Relaxed surfaces of Mo5N3 (P63/mmc)

Miller indices refer to the conventional cell with roughly a = 2.9 Å, c = 25.7 Å. A slab's termination, or an adsorbate's site, needn't be the most stable one. Unless it was free, the lattice is the bulk crystal's, which may come from another functional.

A (10-13) slab (100 Mo and 60 N atoms), relaxed in r2SCAN:
160
Lattice="5.7464 0 0 1.4366 26.7475 0 0 0 26.5271" pbc="T T F"
N 5.743 0.096 7.411
N 1.437 21.308 7.664
N 4.31 21.34 7.683
Mo 1.436 9.407 7.75
Mo 4.311 9.407 7.75
Mo 2.874 19.919 8.05
Mo 5.747 19.92 8.049
N 2.873 7.987 8.076
N 5.746 7.986 8.079
Mo 2.872 14.508 8.248
Mo 5.746 14.507 8.248
Mo 1.44 1.005 8.391
Mo 4.304 1.009 8.394
Mo 2.873 3.4 8.418
Mo 5.742 3.47 8.403
N 1.436 13.025 8.373
N 4.31 13.025 8.373
Mo 1.437 25.107 8.453
Mo 2.876 22.574 8.632
Mo 5.747 22.575 8.634
Mo 4.308 24.924 8.681
Mo 2.873 11.526 8.851
Mo 5.746 11.525 8.852
Mo 2.873 6.161 9.144
N 2.875 18.158 9.148
N 5.746 18.159 9.147
Mo 5.746 6.159 9.153
Mo 1.437 16.521 9.417
Mo 4.311 16.522 9.412
N 1.446 4.636 9.462
N 4.299 4.636 9.465
N 2.859 26.091 9.658
N 5.759 26.084 9.664
N 2.874 20.746 9.947
N 5.747 20.747 9.948
Mo 2.873 8.85 9.954
Mo 5.747 8.85 9.956
N 1.438 7.259 10.316
N 4.308 7.259 10.316
Mo 1.438 19.181 10.338
Mo 4.31 19.182 10.341
Mo 1.436 13.859 10.425
Mo 4.31 13.858 10.424
Mo 1.434 2.782 10.651
Mo 4.311 2.782 10.653
Mo 2.875 0.392 10.824
Mo 5.747 0.418 10.839
N 2.873 12.349 10.855
N 5.746 12.35 10.857
Mo 2.877 24.293 10.863
Mo 5.749 24.289 10.864
Mo 1.438 21.919 11.047
Mo 4.309 21.917 11.053
Mo 1.436 10.842 11.264
Mo 4.31 10.843 11.263
Mo 1.438 5.466 11.461
Mo 4.308 5.467 11.461
N 1.436 17.421 11.512
N 4.311 17.422 11.513
Mo 2.874 15.83 11.809
Mo 5.747 15.829 11.809
N 2.873 3.895 11.863
N 5.746 3.901 11.857
N 1.444 25.377 12.022
N 4.303 25.342 12.064
Mo 1.437 8.14 12.324
Mo 4.309 8.14 12.325
N 1.438 20.075 12.293
N 4.309 20.078 12.298
N 2.873 6.574 12.689
N 5.746 6.573 12.689
Mo 2.874 18.516 12.696
Mo 5.746 18.516 12.693
Mo 2.873 13.192 12.895
Mo 5.747 13.192 12.895
Mo 5.748 2.05 13.063
Mo 2.871 2.052 13.065
Mo 2.875 26.425 13.227
Mo 5.746 26.433 13.224
N 1.437 11.638 13.264
N 4.31 11.638 13.264
Mo 1.435 23.597 13.3
Mo 4.31 23.59 13.303
Mo 2.872 21.226 13.464
Mo 5.749 21.224 13.462
Mo 2.873 10.083 13.632
Mo 5.747 10.083 13.632
Mo 2.873 4.759 13.834
Mo 5.745 4.759 13.831
N 2.874 16.702 13.838
N 5.747 16.702 13.838
N 1.435 3.201 14.234
N 4.31 3.197 14.23
Mo 1.436 15.136 14.203
Mo 4.311 15.135 14.202
N 2.866 24.646 14.505
N 5.753 24.681 14.464
Mo 2.873 7.446 14.718
Mo 5.746 7.446 14.718
N 2.874 19.374 14.67
N 5.747 19.381 14.664
N 1.437 5.854 15.015
N 4.309 5.853 15.014
Mo 1.435 17.809 15.066
Mo 4.312 17.808 15.066
Mo 1.437 12.433 15.263
Mo 4.31 12.432 15.264
Mo 1.435 1.356 15.48
Mo 4.31 1.358 15.474
N 2.873 10.925 15.671
N 5.747 10.926 15.672
Mo 2.872 22.858 15.688
Mo 5.745 22.883 15.703
Mo 1.433 25.73 15.664
Mo 4.307 25.733 15.663
Mo 1.439 20.493 15.876
Mo 4.309 20.493 15.874
Mo 1.437 9.416 16.102
Mo 4.31 9.417 16.103
Mo 1.436 4.094 16.189
Mo 4.31 4.093 16.186
N 1.435 16.017 16.211
N 4.312 16.017 16.211
N 2.873 2.528 16.579
N 5.745 2.53 16.58
Mo 2.873 14.425 16.571
Mo 5.747 14.425 16.573
N 1.451 23.932 16.869
N 4.297 23.939 16.863
Mo 1.436 6.754 17.111
Mo 4.309 6.753 17.115
N 1.428 18.639 17.065
N 4.321 18.64 17.062
N 2.874 5.117 17.38
N 5.745 5.117 17.379
Mo 2.874 17.116 17.374
Mo 5.747 17.114 17.383
Mo 5.747 11.749 17.676
Mo 2.874 11.751 17.675
Mo 5.748 25.099 17.846
Mo 2.873 0.701 17.893
Mo 5.744 0.701 17.895
Mo 2.877 19.806 18.124
Mo 5.747 19.875 18.109
Mo 1.433 22.27 18.136
Mo 4.316 22.267 18.134
Mo 2.872 24.915 18.074
N 1.437 10.251 18.154
N 4.31 10.25 18.154
Mo 2.873 8.768 18.279
Mo 5.747 8.767 18.279
N 2.874 15.289 18.448
Mo 2.873 3.356 18.478
Mo 5.745 3.357 18.477
N 5.747 15.288 18.451
N 4.31 1.935 18.844
Mo 1.437 13.868 18.777
Mo 4.308 13.868 18.777
N 1.436 1.967 18.863
N 2.877 23.18 19.117
